Relaxed structures: amorphous Zr72La28 oxide

A learned potential made each cell by melting and quenching, and DFT then relaxed it at 0 K.

A cell of the glass, with its volume free (La10O65Zr25), relaxed in r2SCAN+rVV10:
100
Lattice="11.0992 0 0 0 11.0992 0 0 0 11.0992" pbc="T T T"
O 11.024 1.613 0.145
La 8.91 3.011 0.325
O 5.487 4.219 0.487
O 2.573 1.455 0.57
Zr 1.227 3.387 0.688
Zr 8.532 8.929 0.671
O 7.059 1.44 0.803
O 10.928 4.761 0.877
Zr 4.993 8.439 0.89
O 10.034 7.532 1.038
La 1.493 8.394 1.092
Zr 6.539 5.671 1.344
O 2.862 4.29 1.388
O 8.302 4.881 1.537
O 3.475 6.947 1.547
O 10.796 10.054 1.475
Zr 1.021 0.523 1.721
La 4.631 2.444 1.652
O 7.181 7.681 1.706
O 2.497 10.307 2.234
O 0.934 2.419 2.53
O 8.334 10.155 2.473
O 9.141 1.841 2.664
O 5.35 0.449 2.802
O 4.967 8.814 2.838
Zr 7.384 0.812 3.076
Zr 3.437 5.5 3.133
O 5.526 5.681 3.077
La 9.773 6.04 3.092
O 0.413 8.016 3.158
O 6.631 2.766 3.425
Zr 10.182 9.546 3.497
O 0.288 0.172 3.688
Zr 3.917 10.373 3.669
O 3.774 3.556 3.787
O 1.455 5.601 3.88
Zr 10.602 2.133 3.969
O 8.874 8.147 4.244
O 10.219 4.055 4.336
La 6.509 7.699 4.338
O 7.768 5.607 4.487
O 3.527 6.733 4.788
O 3.242 0.797 4.882
Zr 1.459 7.549 4.871
Zr 6.846 3.963 4.958
O 2.616 9.302 5.028
O 7.62 0.387 5.102
O 5.146 9.684 5.289
O 11.083 9.215 5.416
O 1.331 2.56 5.538
Zr 3.539 2.634 5.572
Zr 0.561 4.646 5.594
O 10.886 6.506 5.605
O 10.22 1.258 5.736
La 1.146 0.017 6.102
O 5.131 4.27 6.073
O 5.402 1.711 6.435
O 8.097 3.142 6.391
Zr 6.275 10.82 6.542
O 5.303 7.265 6.649
O 2.376 4.471 6.668
Zr 3.841 8.789 6.676
O 2.146 7.299 6.843
La 9.49 8.143 6.768
O 7.4 9.136 6.923
Zr 3.92 5.781 6.994
Zr 8.919 1.244 7.191
O 10.802 4.103 7.397
O 8.038 6.183 7.596
O 3.283 2.257 7.741
O 2.331 9.733 7.776
O 9.984 10.634 7.814
Zr 8.698 4.397 8.013
O 4.956 9.933 7.975
Zr 1.402 3.041 8.111
O 7.183 0.634 8.202
Zr 5.422 2.775 8.233
O 1.082 1.105 8.55
O 4.551 4.618 8.566
O 10.879 7.344 8.56
O 3.64 7.184 8.69
La 6.508 7.743 8.725
Zr 1.646 8.029 8.8
O 9.557 2.012 8.9
O 7.16 3.464 8.968
La 3.152 0.1 9.552
Zr 10.622 0.155 9.648
O 5.132 1.442 9.811
O 1.779 3.866 9.84
O 9.39 4.809 9.857
O 0.897 9.747 10.038
O 8.58 7.76 10.054
Zr 6.878 0.341 10.257
Zr 10.287 6.477 10.39
La 3.612 5.529 10.531
O 1.354 6.811 10.473
O 8.821 10.699 10.546
O 5.637 6.839 10.859
O 3.537 9.218 10.889
O 6.437 9.599 10.903

A cell of the glass, with its volume free (La10O65Zr25), relaxed in r2SCAN+rVV10:
100
Lattice="11.0734 0 0 0 11.0734 0 0 0 11.0734" pbc="T T T"
O 6.913 4.956 0.083
Zr 10.946 4.771 0.312
La 7.497 7.286 0.336
O 9.598 3.323 0.396
O 1.785 4.074 0.407
O 1.678 0.563 0.488
La 3.376 2.006 0.67
O 9.872 6.434 0.798
Zr 10.818 8.309 0.786
La 10.713 1.19 0.919
O 4.378 4.362 0.995
Zr 3.404 8.479 0.98
Zr 6.399 0.386 1.174
O 6.897 2.574 1.33
O 10.404 10.088 1.653
O 8.355 0.651 2.022
O 2.676 6.869 1.957
Zr 6.077 4.543 2.198
Zr 2.594 4.898 2.187
O 5.124 9.118 2.161
O 4.731 0.718 2.261
O 0.386 4.812 2.419
O 6.363 6.526 2.44
O 8.362 8.2 2.497
O 0.197 7.73 2.707
O 2.525 9.419 2.687
O 8.159 4.496 2.809
Zr 8.19 2.506 3.116
O 2.745 2.986 3.095
Zr 8.959 10.011 3.08
O 10.136 2.175 3.48
O 4.442 4.869 3.534
O 7.008 10.203 3.545
La 9.518 6.26 3.579
Zr 4.098 10.291 3.58
Zr 6.325 8.157 3.662
O 6.186 3.012 3.837
Zr 1.799 7.814 3.943
O 2.124 5.695 4.25
O 4.203 7.613 4.242
Zr 4.222 2.819 4.538
La 0.719 3.692 4.641
O 0.921 1.199 4.715
O 3.926 0.839 4.79
O 8.162 1.722 5.041
O 9.569 10.257 5.006
O 7.68 7.601 5.115
O 0.193 7.947 5.229
O 5.335 9.56 5.205
Zr 4 5.873 5.3
O 2.646 9.7 5.276
Zr 10.145 1.121 5.546
O 9.464 4.626 5.482
O 2.607 2.783 5.943
Zr 2.257 0.609 6.029
O 4.855 4.219 6.044
La 7.087 10.888 6.081
O 2.632 7.114 6.335
La 7.062 3.498 6.424
Zr 4.011 8.593 6.438
O 5.386 7.043 6.614
O 5.735 1.645 6.707
Zr 10.503 9.004 6.7
O 0.789 5.108 6.804
O 10.782 2.616 6.911
O 0.442 10.915 6.894
Zr 7.541 7.324 7.192
O 8.896 0.724 7.31
O 9.745 7.009 7.309
Zr 9.848 4.964 7.456
O 8.522 9.247 7.494
O 7.721 5.418 7.58
O 3.125 0.867 7.948
Zr 1.352 6.613 8.023
O 0.807 8.557 8.13
La 1.951 3.366 8.252
O 3.75 9.112 8.304
O 6.243 10.692 8.488
Zr 5.091 1.529 8.63
Zr 9.99 1.688 8.679
O 2.904 5.646 8.726
O 9.038 3.519 8.81
O 6.352 3.207 8.882
O 6.808 7.901 9.049
O 0.109 5.392 9.323
Zr 8.401 10.144 9.447
La 1.705 10.45 9.417
O 3.833 2.963 9.507
O 0.664 2.03 9.566
Zr 5.267 9.228 9.642
O 10.332 10.838 9.601
La 4.84 5.127 9.815
O 8.334 1.173 10.123
Zr 7.694 3.124 10.464
O 9.239 8.639 10.521
O 5.496 1.206 10.665
O 4.815 7.513 10.844
O 3.843 10.071 10.803
O 1.522 8.473 10.994
O 6.905 9.856 11.023

A cell of the glass, with its volume free (La10O67Zr26), relaxed in r2SCAN+rVV10:
103
Lattice="11.2726 0 0 0 11.2726 0 0 0 11.2726" pbc="T T T"
O 10.545 2.957 0.206
Zr 1.152 8.357 0.187
O 1.359 4.565 0.336
O 3.106 7.502 0.437
O 3.957 4.317 0.669
La 8.081 7.16 0.771
O 5.275 10.64 0.923
La 9.934 11.018 0.942
O 6.645 3.134 0.972
O 9.887 5.568 0.977
O 2.253 2.061 1.09
O 1.106 10.07 1.147
O 5.967 6.317 1.196
O 8.024 9.581 1.207
Zr 8.752 3.603 1.406
Zr 2.623 5.776 1.414
O 0.887 6.975 1.739
La 4.897 8.42 1.71
Zr 0.672 3.179 1.856
Zr 5.54 4.585 1.992
La 6.126 1.103 2.196
O 8.679 1.741 2.342
La 2.359 0.111 2.47
O 7.643 4.831 2.703
O 10.294 3.971 2.795
O 9.474 7.618 2.801
O 1.585 4.657 2.97
Zr 10.68 6.033 3.03
O 3.893 5.912 3.067
O 0.619 1.653 3.215
O 6.585 8.011 3.349
O 9.832 10.522 3.251
O 5.407 3.174 3.497
Zr 8.262 9.163 3.511
O 7.227 11.005 3.733
O 4.191 0.786 3.776
O 3.995 8.851 3.845
Zr 8.836 0.865 4.297
O 1.42 10.775 4.644
Zr 7.693 4.629 4.758
Zr 2.434 5.544 4.765
O 9.456 5.655 4.763
O 0.576 6.454 4.758
Zr 5.262 7.608 4.907
O 8.551 2.807 5.006
Zr 0.652 1.407 5.249
Zr 4.487 2.254 5.185
O 6.29 5.913 5.384
O 8.62 9.104 5.487
O 10.334 0.362 5.637
La 11.061 9.22 5.637
O 3.317 3.981 5.683
La 3.457 10.3 5.7
O 3.686 6.653 5.772
O 0.268 3.433 5.877
O 2.534 1.678 5.952
O 6.102 3.304 6.035
O 7.821 0.73 6.109
Zr 10.598 5.276 6.444
O 4.971 0.766 6.519
O 5.38 8.813 6.494
O 1.846 8.589 6.692
O 8.517 4.616 6.868
Zr 7.681 2.473 7.048
O 1.438 5.346 7.03
La 7.157 10.226 7.168
La 4.961 5.048 7.335
Zr 1.898 3.254 7.353
O 10.644 7.148 7.4
O 0.665 1.491 7.757
O 3.077 10.809 7.904
Zr 1.603 7.198 8.046
O 11.017 9.807 8.039
O 3.702 3 8.283
O 6.581 1.266 8.458
O 6.525 6.506 8.477
Zr 4.474 0.908 8.594
O 6.637 3.819 8.614
O 3.364 6.447 8.618
O 8.901 2.245 8.731
O 10.317 4.555 8.661
Zr 8.078 5.256 8.802
Zr 1.367 10.86 8.943
La 4.782 8.134 9.109
Zr 9.914 8.464 9.116
O 8.216 9.512 9.226
O 5.463 10.4 9.216
Zr 10.777 2.215 9.334
O 1.285 3.444 9.385
O 1.971 8.999 9.624
O 2.674 0.981 9.892
O 9.126 6.671 9.89
O 0.562 6.853 9.91
O 11.143 0.474 10.188
Zr 6.967 2.47 10.165
O 4.954 2.087 10.417
Zr 10.888 5.185 10.503
Zr 2.98 2.867 10.627
O 8.275 4.184 10.644
Zr 6.793 10.266 10.803
O 6.192 8.343 10.889
O 10.442 8.903 10.985
O 7.755 0.804 11.132
